Relaxed structures: amorphous SiO2/HfO2 with an oxide layer of 50% Gd and 50% Po

Each slab has the added oxide between SiO2 below and HfO2 above. Learned potentials melted, quenched and relaxed it. DFT then relaxed only its middle, for up to 12 steps.

A slab (Gd4Hf24O110Po4Si24), relaxed in r2SCAN:
166
Lattice="10.5 0 0 0 10.5 0 0 0 29" pbc="T T F"
O 2.104 0.169 5.131
O 1.002 2.716 5.068
O 2.278 7.878 5.09
O 9.487 4.816 5.185
O 1.642 5.239 5.197
O 3.65 2.209 5.333
O 10.461 9.365 5.392
Si 0.465 4.179 5.61
Si 2.14 1.703 5.683
Si 1.547 9.244 5.672
O 7.857 9.764 5.739
O 6.905 5.936 5.833
O 4.192 6.049 5.775
Si 2.596 6.413 5.795
O 9.032 7.354 5.776
O 5.622 3.816 5.932
Si 8.516 5.862 6.046
O 6.033 1.217 6.105
Si 9.152 8.893 6.204
Si 4.952 2.414 6.281
Si 5.515 5.344 6.448
Si 6.982 0.121 6.807
O 0.287 3.91 7.2
O 2.01 1.713 7.319
O 2.138 6.531 7.35
O 1.738 9.137 7.275
O 8.753 5.523 7.61
O 6.092 9.52 7.637
O 8.085 0.843 7.79
O 4.447 2.524 7.831
O 9.304 9.105 7.839
O 5.449 5.414 8.084
O 3.814 0.083 8.199
Si 2.284 7.912 8.172
Si 9.769 4.477 8.3
Si 3.244 1.565 8.361
O 3.886 8.082 8.421
Si 4.805 9.402 8.608
Si 8.799 10.311 8.844
O 9.418 3.257 9.276
O 0.091 5.521 9.303
O 9.937 0.681 9.544
Si 5.478 4.876 9.615
O 1.615 8.097 9.593
O 2.785 2.12 9.786
O 6.372 3.521 9.799
O 7.707 9.881 9.982
O 3.964 4.539 10.13
O 5.229 9.397 10.159
Si 9.634 2.056 10.398
O 6.176 5.974 10.585
Po 8.315 6.746 10.621
O 9.788 8.223 10.705
Si 2.974 3.403 10.756
Si 0.475 5.287 10.885
Si 6.393 10.213 10.933
O 5.864 1.248 11.014
O 1.558 4.128 11.026
Si 0.863 8.072 11.008
O 8.189 2.09 11.135
Si 6.686 2.65 11.143
O 9.442 5.218 11.532
O 0.19 2.021 11.572
O 1.155 6.578 11.582
O 1.411 9.174 12.041
O 3.641 2.874 12.118
O 6.657 9.644 12.404
O 3.346 0.226 12.542
O 6.399 3.546 12.483
O 7.739 7.293 12.454
Si 3.421 1.71 13.244
Po 5.619 5.356 13.174
Si 7.794 8.801 13.226
Si 2.627 9.388 13.157
O 9.194 9.514 13.234
Gd 0.042 0.726 13.321
O 3.477 8.077 13.497
O 1.95 2.037 13.957
O 3.983 4.99 14.23
O 9.014 1.839 14.395
O 4.4 1.692 14.494
O 1.846 9.822 14.547
O 6.97 5.341 14.665
O 7.268 8.349 14.694
Po 9.004 3.684 15.059
Po 2.109 4.309 15.189
Gd 3.27 7.768 15.677
Gd 2.89 0.93 15.945
O 0.365 3.211 15.929
Hf 7.246 6.937 15.989
O 1.627 6.133 16.224
O 9.122 6.16 16.222
O 5.176 6.662 16.201
O 4.154 9.6 16.428
O 3.045 3.291 16.589
O 8.525 3.35 16.942
Hf 10.498 6.527 17.602
O 1.164 1.018 17.778
O 6.711 7.916 17.755
O 1.274 8.314 17.777
O 9.272 8.257 17.842
O 9.127 0.937 17.896
O 3.827 1.11 17.947
O 6.512 4.802 17.866
O 6.323 0.995 17.986
Hf 10.259 2.675 17.951
Gd 4.987 3.008 18.085
O 0.537 4.607 18.185
Hf 5.234 6.366 18.206
Hf 4.983 9.934 18.233
Hf 10.291 9.883 18.333
O 3.753 5.141 18.547
O 4.027 7.921 18.497
O 8.944 6.185 19.166
Hf 7.689 1.097 19.391
O 8.863 2.927 19.444
Hf 7.866 8.066 19.421
Hf 2.46 1.18 19.464
Hf 2.134 4.488 19.469
Hf 7.719 4.577 19.459
Hf 2.369 8.263 19.49
O 3.46 2.898 19.695
O 3.562 9.964 19.728
O 0.978 2.714 19.838
O 1.399 6.438 19.843
O 6.374 9.693 19.848
O 8.884 9.832 19.783
O 6.379 2.887 19.907
O 6.389 6.397 19.942
O 1.059 9.874 19.92
O 7.495 1.096 21.544
O 7.498 4.603 21.546
O 2.248 1.1 21.556
O 2.251 4.598 21.562
O 2.248 8.093 21.555
O 7.496 8.095 21.55
O 4.968 1.089 21.744
O 10.223 1.099 21.745
O 10.224 4.595 21.75
O 10.223 8.097 21.744
O 4.973 4.592 21.753
O 4.971 8.089 21.75
Hf 0.841 2.847 22.044
Hf 6.084 2.841 22.028
Hf 0.842 6.346 22.041
Hf 6.09 6.342 22.038
Hf 0.839 9.846 22.035
Hf 6.085 9.841 22.033
Hf 3.504 1.088 23.141
Hf 8.751 1.095 23.129
Hf 3.507 4.589 23.146
Hf 8.751 4.595 23.133
Hf 3.503 8.087 23.141
Hf 8.754 8.096 23.132
O 2.212 2.84 23.519
O 7.459 2.848 23.495
O 2.212 6.348 23.518
O 7.461 6.347 23.512
O 2.212 9.845 23.507
O 7.46 9.851 23.502
O 4.655 2.835 23.563
O 9.899 2.844 23.565
O 4.655 6.337 23.568
O 9.901 6.348 23.559
O 4.655 9.838 23.566
O 9.901 9.846 23.558

A slab (Gd4Hf24O110Po4Si24), relaxed in r2SCAN:
166
Lattice="10.5 0 0 0 10.5 0 0 0 30" pbc="T T F"
O 3.56 4.599 5.455
O 1.228 3.155 5.658
O 6.222 5.467 5.709
O 5.62 2.829 5.781
O 1.014 5.761 5.808
O 0.452 0.403 6.053
Si 5.069 4.354 6.102
Si 2.032 4.522 6.107
O 8.871 6.285 6.123
O 6.392 0.08 6.166
O 6.923 8.059 6.231
O 0.21 8.219 6.313
Si 7.275 6.494 6.464
Si 0.953 1.858 6.619
Si 10.4 6.647 6.609
Si 6.131 1.59 6.733
Si 7.186 9.444 7.045
Si 10.399 9.663 6.985
O 2.431 1.623 7.228
O 8.786 9.761 7.156
O 7.603 1.926 7.293
O 10.278 2.245 7.673
O 4.848 4.446 7.708
O 2.263 4.556 7.719
O 5.017 1.381 7.887
O 8.531 4.134 8.048
O 7.056 6.276 8.056
Si 8.781 2.547 8.18
O 0.083 6.417 8.219
Si 3.51 1.493 8.421
O 0.661 9.747 8.431
O 6.623 9.384 8.58
Si 3.548 4.322 8.678
Si 7.683 5.137 8.987
O 3.064 0.186 9.23
O 3.448 2.837 9.325
Si 9.88 6.865 9.628
O 8.996 8.302 9.64
O 8.707 2.173 9.739
Si 1.606 10.092 9.747
O 3.615 5.372 9.869
Si 7.543 9.044 9.912
O 6.66 4.421 10.019
O 8.751 5.789 10.012
O 0.664 6.678 10.55
O 7.601 0.014 10.606
O 0.793 0.652 10.692
O 2.026 8.837 10.676
O 6.673 8.084 10.904
Si 8.081 1.486 11.038
Si 3.545 5.232 11.479
Si 6.54 4.157 11.623
Si 1.583 7.525 11.58
O 6.973 2.519 11.739
O 3.054 6.747 11.908
O 5.019 4.671 11.98
O 2.533 4.164 12.059
Si 0.335 1.013 12.229
O 9.171 1.232 12.225
Po 5.442 8.575 12.445
O 0.885 2.404 12.745
O 7.459 4.954 12.695
O 0.675 7.735 12.831
O 6.396 10.11 13.149
O 0.747 10.31 13.188
Si 1.631 3.705 13.359
O 6.046 7.05 13.553
O 0.659 4.875 13.787
Si 7.253 5.977 14.012
Gd 7.44 1.425 14.27
O 8.515 6.789 14.511
O 5.547 2.57 14.587
O 2.631 3.268 14.574
Gd 0.2 6.74 14.702
Si 1.236 9.83 14.679
O 2.046 8.407 14.821
Po 4.635 4.333 15.025
O 2.16 0.513 15.249
O 6.609 5.127 15.23
Po 4.526 0.293 15.387
O 9.148 1.335 15.491
O 10.355 9.509 15.549
O 6.542 0.204 15.824
O 4.722 8.804 15.907
Si 9.709 0.226 16.5
O 3.943 6.271 16.553
Gd 2.086 2.484 16.709
O 4.245 3.751 16.882
O 0.516 3.922 16.877
O 1.06 6.683 16.892
Po 2.763 7.881 16.91
Gd 6.736 8.674 16.953
O 3.993 0.809 17.208
O 0.523 0.772 17.313
O 8.556 10.07 17.483
Hf 0.449 5.152 18.32
Hf 4.242 5.242 18.446
O 2.41 4.481 18.645
O 6.392 7.112 18.653
O 5.975 9.706 18.697
O 9.128 4.241 18.755
O 6.112 4.473 18.82
O 9.446 6.743 18.886
O 3.198 7.06 18.858
O 2.533 1.869 18.981
O 6.071 1.671 19.083
O 9.451 1.568 19.16
Hf 4.288 0.501 19.283
Hf 7.738 0.477 19.309
Hf 0.844 0.597 19.294
Hf 7.731 5.582 19.324
O 2.466 9.763 19.253
O 10.363 9.534 19.767
O 0.634 4.236 20.321
O 4.215 4.252 20.368
Hf 6.062 8.26 20.396
O 7.832 9.351 20.443
Hf 5.967 3.136 20.479
Hf 9.426 3.091 20.474
Hf 2.444 3.268 20.455
Hf 9.571 7.971 20.487
Hf 2.809 8.157 20.514
O 4.457 9.503 20.665
O 7.713 4.226 20.83
O 4.272 1.76 20.93
O 7.742 6.884 20.949
O 0.939 7.233 20.93
O 7.75 1.697 20.987
O 0.837 1.756 20.979
O 4.447 7.009 21.001
O 2.57 2.92 22.603
O 6.072 2.923 22.601
O 9.564 2.926 22.605
O 2.586 8.169 22.596
O 6.079 8.172 22.596
O 9.572 8.174 22.603
O 2.575 0.394 22.792
O 6.079 0.397 22.791
O 9.577 0.396 22.795
O 2.578 5.642 22.796
O 6.078 5.644 22.799
O 9.578 5.648 22.806
Hf 0.826 1.51 23.086
Hf 4.326 1.511 23.081
Hf 7.826 1.515 23.084
Hf 0.831 6.757 23.086
Hf 4.33 6.76 23.083
Hf 7.827 6.763 23.088
Hf 2.576 4.174 24.189
Hf 6.075 4.174 24.189
Hf 9.574 4.175 24.193
Hf 2.58 9.422 24.181
Hf 6.079 9.425 24.181
Hf 9.578 9.427 24.186
O 0.828 0.069 24.612
O 4.327 0.073 24.606
O 7.83 0.075 24.609
O 0.82 2.878 24.559
O 4.325 2.88 24.556
O 7.819 2.882 24.561
O 0.83 5.32 24.618
O 4.324 5.323 24.614
O 7.825 5.325 24.618
O 0.835 8.128 24.553
O 4.334 8.131 24.554
O 7.824 8.133 24.561

A slab (Gd4Hf24O110Po4Si24), relaxed in r2SCAN:
166
Lattice="10.5 0 0 0 10.5 0 0 0 30" pbc="T T F"
O 8.038 7.598 5.488
O 9.515 9.741 5.511
O 1.297 8.131 5.573
O 1.598 0.231 5.738
O 1.614 5.299 5.691
O 8.597 4.931 5.873
O 2.584 2.646 5.987
O 6.602 9.758 5.967
Si 8.099 9.102 6.118
Si 0.568 9.525 6.071
O 4.185 0.449 6.449
Si 1.216 6.733 6.414
O 0.085 3.268 6.485
Si 1.607 3.85 6.495
Si 8.619 6.443 6.452
Si 2.69 1.112 6.57
Si 9.147 3.828 6.949
O 10.165 6.702 6.853
O 7.977 2.748 7.115
Si 5.559 10.349 7.107
O 2.138 6.81 7.749
O 8.351 9.051 7.73
O 0.426 9.484 7.697
O 7.773 6.522 7.825
O 6.371 1.012 7.854
O 2.039 4.202 8.014
O 2.243 1.185 8.14
O 9.152 0.88 8.315
Si 7.746 1.691 8.31
O 5.19 9.317 8.338
O 9.245 4.48 8.457
Si 9.56 9.828 8.485
Si 2.451 5.575 8.762
Si 8.066 5.465 9.005
O 4.051 5.562 9.007
O 6.657 4.666 9.084
Si 2.47 0.963 9.761
O 4.117 0.723 9.885
O 7.499 2.084 9.884
Si 5.292 5.026 9.906
Si 4.958 9.857 9.851
O 1.465 5.692 10
O 9.628 9.436 10.036
O 2.152 2.457 10.436
O 8.564 6.082 10.422
O 6.36 10.246 10.572
O 1.793 10.325 10.594
O 4.349 8.624 10.719
O 4.864 3.757 10.794
O 5.541 6.254 10.971
Si 7.077 1.089 11.105
Si 1.588 5.849 11.578
Si 4.475 7.283 11.598
Si 9.34 9.667 11.601
O 8.393 0.483 11.841
O 2.935 6.743 11.802
Si 9.086 6.683 11.838
Si 2.087 2.823 11.998
O 8.691 8.234 12.045
O 0.196 6.515 12.061
O 6.205 1.956 12.184
Si 5.035 3.122 12.285
O 1.81 4.412 12.261
O 0.073 9.964 12.61
O 3.569 2.503 12.655
O 0.844 2.093 12.764
O 8.35 5.884 13.069
O 4.826 7.701 13.134
O 5.595 4.23 13.35
Po 2.986 9.201 13.333
Si 0.406 0.748 13.562
Po 7.922 4.098 13.869
O 1.86 0.278 14.247
O 2.036 7.846 14.385
O 9.861 0.893 14.74
O 4.282 10.155 14.743
Gd 5.285 6.357 14.928
O 9.512 3.918 15.102
O 7.102 5.057 15.41
O 3.706 2.673 15.543
O 6.858 7.934 15.524
O 7.167 0.36 16.042
Hf 2.942 0.854 15.96
O 1.713 4.606 15.965
Hf 5.766 9.486 16.146
O 4.263 7.926 16.247
Gd 1.145 7.085 16.264
Si 3.14 3.913 16.385
O 1.258 1.855 16.53
O 4.159 5.187 16.458
O 9.742 8.22 16.476
Hf 0.129 3.515 16.693
Gd 10.284 10.454 16.717
Po 8.128 6.769 16.846
O 1.971 9.661 16.773
Po 7.044 2.195 16.983
O 10.062 5.529 17.35
O 4.32 0.252 17.351
O 9.079 2.176 17.384
O 6.207 6.453 17.857
Hf 3.508 8.737 17.881
O 3.141 3.508 17.954
O 5.824 9.094 18.199
O 6.205 3.822 18.291
O 1.877 7.551 18.285
Hf 4.548 5.213 18.544
O 6.974 1.171 18.686
O 0.428 3.619 18.82
O 0.253 0.328 18.915
O 8.419 6.976 19.05
O 4.289 7.185 19.316
Hf 9.789 5.36 19.363
Hf 5.223 0.299 19.649
O 2.684 5.355 19.578
Gd 9.504 1.935 19.675
Hf 6.384 7.505 19.664
O 3.373 1.468 19.838
O 8.484 3.971 19.834
O 3.409 9.521 19.75
Hf 2.506 3.35 19.947
O 4.457 3.854 20.072
Hf 1.786 0.168 20.263
Hf 6.475 3.706 20.294
Hf 2.263 7.191 20.26
O 6.153 5.697 20.615
O 0.592 5.914 20.699
O 5.997 9.215 20.693
O 6.003 1.84 20.81
O 0.962 2.039 20.791
O 1.071 8.867 20.779
O 2.168 0.283 22.388
O 7.419 0.282 22.392
O 2.166 3.783 22.39
O 7.418 3.782 22.394
O 2.169 7.282 22.387
O 7.42 7.281 22.392
O 4.891 0.282 22.584
O 10.14 0.282 22.58
O 4.889 3.78 22.584
O 10.139 3.783 22.584
O 4.893 7.281 22.583
O 10.14 7.283 22.584
Hf 0.754 2.034 22.871
Hf 6.006 2.033 22.876
Hf 0.754 5.534 22.87
Hf 6.005 5.53 22.875
Hf 0.756 9.032 22.869
Hf 6.007 9.032 22.874
Hf 3.419 0.281 23.974
Hf 8.671 0.281 23.975
Hf 3.418 3.78 23.974
Hf 8.669 3.781 23.978
Hf 3.419 7.281 23.971
Hf 8.67 7.282 23.977
O 2.123 2.034 24.346
O 2.122 5.537 24.345
O 2.124 9.035 24.344
O 7.374 9.035 24.349
O 4.565 2.031 24.401
O 7.375 2.034 24.351
O 9.817 2.03 24.398
O 4.564 5.53 24.396
O 7.373 5.533 24.35
O 9.816 5.532 24.399
O 4.566 9.03 24.397
O 9.817 9.032 24.397

A slab (Gd4Hf24O110Po4Si24), relaxed in r2SCAN:
166
Lattice="10.5 0 0 0 10.5 0 0 0 29" pbc="T T F"
O 3.55 8.438 5.043
O 6.117 7.909 5.104
O 0.806 8.001 5.237
O 8.722 7.001 5.275
O 2.307 5.9 5.484
O 5.354 0.035 5.702
O 6.654 5.325 5.745
Si 2.321 7.546 5.665
Si 4.986 8.916 5.729
Si 7.18 6.887 5.835
O 6.625 2.439 6.107
Si 10.06 7.42 6.141
Si 6.469 0.862 6.627
O 7.717 10.283 6.571
O 0.992 3.598 6.678
Si 6.401 3.985 6.688
Si 1.484 5.181 6.732
O 0.138 6.085 6.902
O 9.618 8.591 7.193
O 4.889 4.062 7.257
O 7.299 7.582 7.321
O 2.421 7.739 7.28
O 4.834 8.659 7.336
Si 8.091 9.01 7.558
O 7.447 4.266 7.887
Si 1.266 2.675 8.013
O 2.571 5.163 7.958
O 0.709 1.144 8.125
Si 3.432 8.661 8.13
O 2.777 10.134 8.123
O 2.889 2.609 8.204
O 6.251 1.048 8.252
Si 3.678 4.028 8.324
O 7.893 9.541 9.046
Si 1.579 0.143 9.089
O 0.7 3.559 9.276
Si 6.811 0.158 9.507
Si 7.607 4.275 9.508
O 8.677 3.133 9.836
O 4.13 4.352 9.79
O 3.67 8.303 9.76
O 0.93 9.338 9.773
O 8.072 5.749 9.984
O 5.661 9.807 10.203
O 2.083 1.063 10.322
O 10.18 7.199 10.303
O 6.42 3.88 10.536
O 7.498 1.006 10.656
Si 0.881 4.191 10.737
O 1.951 5.372 10.719
O 10.117 1.35 10.867
Si 8.683 2.034 11.024
Si 0.326 8.507 11.045
Si 4.465 9.099 10.972
Si 4.907 3.765 11.057
Si 9.206 6.168 11.057
O 4.554 2.221 11.328
O 10.05 4.821 11.446
Si 1.078 1.416 11.551
O 9.617 9.376 11.655
O 1.333 3.044 11.835
O 3.743 10.261 11.857
O 4.983 8.062 12.14
Po 3.031 6.218 12.22
O 4.476 4.672 12.313
O 1.318 7.986 12.251
Si 4.454 1.1 12.492
O 8.463 2.54 12.541
O 8.688 6.786 12.473
Po 7.96 8.859 12.771
O 1.212 0.597 12.874
O 5.99 0.706 12.878
O 1.907 5.387 13.697
O 3.715 1.656 13.802
Si 5.045 8.072 13.874
Po 7.125 1.865 14.122
O 8.102 0.139 14.248
Po 0.394 3.622 14.222
O 4.245 6.683 14.254
O 6.603 7.994 14.27
O 9.248 8.642 14.261
Gd 0.048 6.952 14.481
O 4.273 9.302 14.492
Gd 2.172 9.975 14.496
O 1.587 2.451 15.133
O 1.867 7.737 15.231
O 9.051 3.262 15.323
Hf 3.701 2.294 15.734
O 0.298 0.121 15.787
O 5.622 1.573 15.79
O 0.704 5.013 15.802
Hf 2.969 6.082 15.765
O 3.883 4.274 15.915
Hf 9.046 9.752 16.007
O 2.827 0.65 16.347
O 8.223 1.123 16.549
O 9.865 7.883 16.492
Si 8.759 2.628 16.813
O 4.214 6.524 17.264
Hf 1.176 0.893 17.443
O 7.452 9.556 17.433
O 7.407 3.136 17.5
O 10.18 2.578 17.602
O 2.183 2.84 17.626
O 7.079 6.371 17.589
O 1.729 6.292 17.704
Gd 5.758 8.12 17.714
Hf 6.323 1.097 17.757
Gd 5.764 4.603 17.761
O 1.954 9.444 17.821
Hf 0.732 4.418 17.87
Hf 0.51 8.07 18.125
O 4.813 2.406 18.164
O 10.02 10.099 18.179
O 4.863 10.228 18.262
O 9.653 5.245 18.467
Hf 3.25 2.908 19.318
O 4.217 4.675 19.329
Hf 8.143 6.223 19.265
Hf 3.159 6.351 19.254
Hf 3.265 9.64 19.311
Hf 8.37 9.611 19.32
O 4.333 7.93 19.434
O 9.539 7.883 19.408
O 2.196 1.007 19.535
O 7.192 0.795 19.561
O 1.735 4.452 19.668
O 7.034 8.084 19.701
O 6.928 4.752 19.752
O 1.817 7.949 19.792
O 3.003 2.77 21.38
O 8.253 2.767 21.378
O 3.004 6.259 21.378
O 8.253 6.264 21.378
O 3.007 9.76 21.374
O 8.259 9.762 21.378
O 0.474 2.763 21.569
O 5.724 2.764 21.572
O 0.475 6.261 21.569
O 5.725 6.262 21.575
O 0.479 9.763 21.576
O 5.73 9.761 21.567
Hf 1.59 1.014 21.859
Hf 6.842 1.014 21.854
Hf 1.594 4.513 21.861
Hf 6.843 4.513 21.86
Hf 1.594 8.011 21.856
Hf 6.845 8.012 21.86
Hf 4.256 2.762 22.965
Hf 9.505 2.763 22.963
Hf 4.256 6.261 22.966
Hf 9.507 6.262 22.963
Hf 4.259 9.76 22.958
Hf 9.506 9.761 22.965
O 2.959 1.015 23.33
O 8.207 1.016 23.331
O 2.96 4.52 23.339
O 8.211 4.52 23.336
O 2.963 8.013 23.328
O 8.213 8.014 23.335
O 0.15 1.014 23.388
O 5.401 1.01 23.379
O 0.154 4.51 23.386
O 5.404 4.509 23.39
O 0.155 8.01 23.386
O 5.405 8.014 23.387

A slab (Gd4Hf24O110Po4Si24), relaxed in r2SCAN:
166
Lattice="10.5 0 0 0 10.5 0 0 0 29" pbc="T T F"
O 10.174 3.996 5.041
O 0.719 6.55 5.109
O 10.313 9.225 5.202
O 7.575 3.194 5.343
O 9.475 1.37 5.433
O 2.319 4.42 5.42
O 6.128 1.006 5.519
Si 9.132 2.937 5.75
O 4.923 3.544 5.694
Si 0.816 5 5.674
Si 0.765 8.012 5.813
O 2.261 8.677 5.873
Si 6.217 2.586 6.02
O 4.152 6.164 5.962
Si 10.264 0.127 6.086
O 5.412 8.695 6.096
Si 3.755 4.588 6.193
O 3.888 0.28 6.273
O 1.303 0.606 6.302
Si 5.433 10.312 6.414
Si 2.505 10.096 6.675
Si 4.936 7.294 6.839
O 0.504 5.069 7.272
O 6.242 6.45 7.286
O 9.269 3.171 7.354
O 0.287 7.834 7.357
O 9.679 10.195 7.549
O 6.409 2.52 7.646
O 8.171 8.088 7.707
O 3.454 4.271 7.756
O 6.099 10.469 7.896
Si 9.75 4.507 8.139
O 4.032 7.667 8.143
Si 9.619 8.668 8.107
O 8.523 5.543 8.265
Si 7.463 6.754 8.278
O 2.544 9.824 8.267
Si 6.594 1.3 8.707
Si 3.182 8.6 9.13
Si 3.004 4.162 9.311
O 8.001 1.16 9.461
O 2.507 2.635 9.485
O 10.007 3.842 9.604
O 1.944 7.734 9.584
O 9.906 8.312 9.661
O 7.082 7.154 9.806
O 5.47 1.572 9.898
O 1.792 5.104 9.901
Po 0.716 1.859 10.226
O 4.258 4.604 10.29
O 4.032 9.045 10.41
Si 0.779 8.211 10.591
Si 8.14 0.707 11.047
O 8.102 9.583 11
Si 7.491 8.086 11.108
O 1.032 9.638 11.232
Si 1.301 5.368 11.445
Si 5.398 1.605 11.538
O 9.533 1.242 11.588
Po 8.521 5.07 11.622
O 0.783 6.904 11.573
O 6.107 8.4 11.827
O 6.983 1.443 11.926
Si 4.117 4.472 11.921
O 10.444 4.574 11.942
Si 4.69 9.164 11.879
O 1.456 1.984 12.003
O 8.459 7.081 11.969
O 4.702 0.266 12.158
O 4.758 2.972 12.176
O 2.54 4.741 12.321
O 4.85 5.652 12.766
O 4.069 8.299 13.112
Gd 0.492 0.071 13.251
O 8.078 4.599 13.469
Si 4.723 6.92 13.86
O 0.63 8.505 14.073
O 0.604 5.682 14.306
Po 10.1 3.192 14.439
O 6.193 6.997 14.529
O 9.69 1.273 14.586
O 2.073 0.434 14.701
Si 0.149 7.145 14.795
O 3.602 6.836 15.017
O 9.029 7.212 15.173
Po 7.677 5.742 15.537
Gd 2.602 8.953 15.712
O 3.774 3.456 15.803
O 1.065 3.233 15.909
Gd 2.326 5.198 15.856
O 8.981 3.872 15.986
Hf 2.815 1.717 16.079
O 4.145 0.137 16.181
O 0.975 7.259 16.211
O 6.39 5.725 17.389
O 1.455 1.307 17.554
O 6.407 1.744 17.661
O 9.039 5.672 17.703
O 3.714 8.61 17.727
Gd 5.099 3.675 17.801
O 1.04 5.363 17.791
O 3.702 5.6 17.789
O 6.261 8.884 17.807
O 1.192 9.099 17.774
O 3.833 1.883 17.934
Hf 10.193 3.791 17.893
O 9.182 8.955 17.904
Hf 5.168 0.161 17.985
O 9.323 1.894 17.968
Hf 10.479 7.276 18.091
Hf 5.109 7.199 18.211
Hf 10.419 0.139 18.296
O 1.307 3.466 19.226
Hf 7.706 1.897 19.256
O 6.736 3.745 19.333
Hf 7.774 5.489 19.335
Hf 7.716 8.936 19.337
Hf 2.462 1.836 19.38
Hf 2.444 5.305 19.357
Hf 2.51 8.912 19.367
O 1.377 7.172 19.509
O 6.629 0.171 19.569
O 6.589 7.139 19.605
O 3.894 0.05 19.688
O 9.209 3.875 19.682
O 1.288 0.152 19.794
O 9.09 0.158 19.837
O 3.801 3.729 19.785
O 3.894 7.178 19.844
O 9.155 7.169 19.79
O 2.726 1.936 21.442
O 7.977 1.938 21.446
O 2.717 5.422 21.445
O 7.967 5.422 21.446
O 2.724 8.925 21.443
O 7.976 8.925 21.444
O 0 1.927 21.636
O 5.251 1.931 21.639
O 5.243 5.43 21.645
O 10.494 5.424 21.641
O 0.001 8.922 21.633
O 5.247 8.927 21.64
Hf 4.136 0.18 21.928
Hf 9.387 0.174 21.926
Hf 4.13 3.678 21.931
Hf 9.377 3.674 21.932
Hf 4.13 7.177 21.932
Hf 9.382 7.173 21.929
Hf 1.468 1.927 23.024
Hf 6.719 1.93 23.029
Hf 1.463 5.422 23.028
Hf 6.714 5.427 23.032
Hf 1.467 8.922 23.024
Hf 6.717 8.927 23.026
O 2.758 0.179 23.393
O 8.01 0.179 23.393
O 2.754 3.676 23.402
O 8.004 3.678 23.407
O 2.755 7.175 23.399
O 8.007 7.175 23.397
O 0.319 0.172 23.451
O 5.57 0.178 23.454
O 0.313 3.674 23.458
O 5.563 3.678 23.46
O 0.316 7.175 23.456
O 5.565 7.182 23.462
